Relaxed surfaces of SrGaAsO (Cmcm)

Miller indices refer to the conventional cell with roughly a = 4.0 Å, b = 12.3 Å, c = 5.8 Å. A slab's termination, or an adsorbate's site, needn't be the most stable one. Unless it was free, the lattice is the bulk crystal's, which may come from another functional.

A (100) slab (12 As, 12 Ga, 12 O and 12 Sr atoms), relaxed in r2SCAN+rVV10 with the first 16 atoms held:
48
Lattice="5.909 0 0 0 12.9103 0 0 0 25.4115" pbc="T T F"
O 0 0 11.705
O 2.954 0 11.705
Ga 1.477 1.253 11.705
As 4.432 3.921 11.705
Sr 1.477 5.087 11.705
Sr 4.432 7.823 11.705
As 1.477 8.989 11.705
Ga 4.432 11.657 11.705
Sr 4.432 1.368 13.707
As 1.477 2.534 13.707
Ga 4.432 5.202 13.707
O 0 6.455 13.707
O 2.954 6.455 13.707
Ga 1.477 7.709 13.707
As 4.432 10.376 13.707
Sr 1.477 11.542 13.707
As 4.432 4.369 7.408
As 1.477 8.541 7.408
Sr 1.477 5.204 7.789
Sr 4.432 7.706 7.789
Ga 1.477 1.084 8.047
Ga 4.432 11.826 8.047
O 0 0 8.061
O 2.954 0 8.061
Sr 4.432 1.756 9.552
Ga 4.432 5.194 9.648
Ga 1.477 7.716 9.648
Sr 1.477 11.154 9.552
As 1.477 2.689 9.713
As 4.432 10.221 9.713
O 0 6.455 9.899
O 2.954 6.455 9.899
O 0 0 15.513
O 2.954 0 15.513
As 4.432 3.766 15.698
As 1.477 9.144 15.698
Ga 1.477 1.261 15.763
Ga 4.432 11.649 15.763
Sr 1.477 4.699 15.859
Sr 4.432 8.212 15.859
Ga 4.432 5.371 17.365
O 0 6.455 17.35
O 2.954 6.455 17.35
Ga 1.477 7.539 17.365
Sr 4.432 1.251 17.623
Sr 1.477 11.659 17.623
As 1.477 2.086 18.004
As 4.432 10.824 18.004

A (100) slab (18 As, 18 Ga, 18 O and 18 Sr atoms), relaxed in r2SCAN+rVV10 with the first 24 atoms held:
72
Lattice="5.909 0 0 0 12.9103 0 0 0 31.4184" pbc="T T F"
Sr 4.432 1.368 13.707
As 1.477 2.534 13.707
Ga 4.432 5.202 13.707
O 0 6.455 13.707
O 2.954 6.455 13.707
Ga 1.477 7.709 13.707
As 4.432 10.376 13.707
Sr 1.477 11.542 13.707
O 0 0 15.709
O 2.954 0 15.709
Ga 1.477 1.253 15.709
As 4.432 3.921 15.709
Sr 1.477 5.087 15.709
Sr 4.432 7.823 15.709
As 1.477 8.989 15.709
Ga 4.432 11.657 15.709
Sr 4.432 1.368 17.712
As 1.477 2.534 17.712
Ga 4.432 5.202 17.712
O 0 6.455 17.712
O 2.954 6.455 17.712
Ga 1.477 7.709 17.712
As 4.432 10.376 17.712
Sr 1.477 11.542 17.712
As 4.432 4.418 7.423
As 1.477 8.492 7.423
Sr 1.477 5.201 7.834
Sr 4.432 7.709 7.834
O 0 0 8.049
O 2.954 0 8.049
Ga 1.477 1.086 8.069
Ga 4.432 11.824 8.069
Sr 4.432 1.865 9.406
Sr 1.477 11.045 9.406
Ga 4.432 5.186 9.692
Ga 1.477 7.724 9.692
As 1.477 2.68 9.757
As 4.432 10.231 9.757
O 0 6.455 9.953
O 2.954 6.455 9.953
Ga 1.477 1.187 11.703
As 4.432 3.889 11.731
As 1.477 9.021 11.731
Ga 4.432 11.724 11.703
O 0 0 11.811
O 2.954 0 11.811
Sr 1.477 5.174 11.763
Sr 4.432 7.737 11.763
O 0 0 19.607
O 2.954 0 19.607
Ga 1.477 1.187 19.715
As 4.432 3.889 19.687
Sr 1.477 5.174 19.656
Sr 4.432 7.737 19.656
As 1.477 9.021 19.687
Ga 4.432 11.724 19.715
O 0 6.455 21.465
O 2.954 6.455 21.465
As 1.477 2.68 21.662
Ga 4.432 5.186 21.726
Ga 1.477 7.724 21.726
As 4.432 10.231 21.662
Sr 4.432 1.865 22.012
Sr 1.477 11.045 22.012
Ga 1.477 1.086 23.35
Ga 4.432 11.824 23.35
O 0 0 23.37
O 2.954 0 23.37
Sr 1.477 5.201 23.584
Sr 4.432 7.709 23.584
As 4.432 4.418 23.995
As 1.477 8.492 23.995
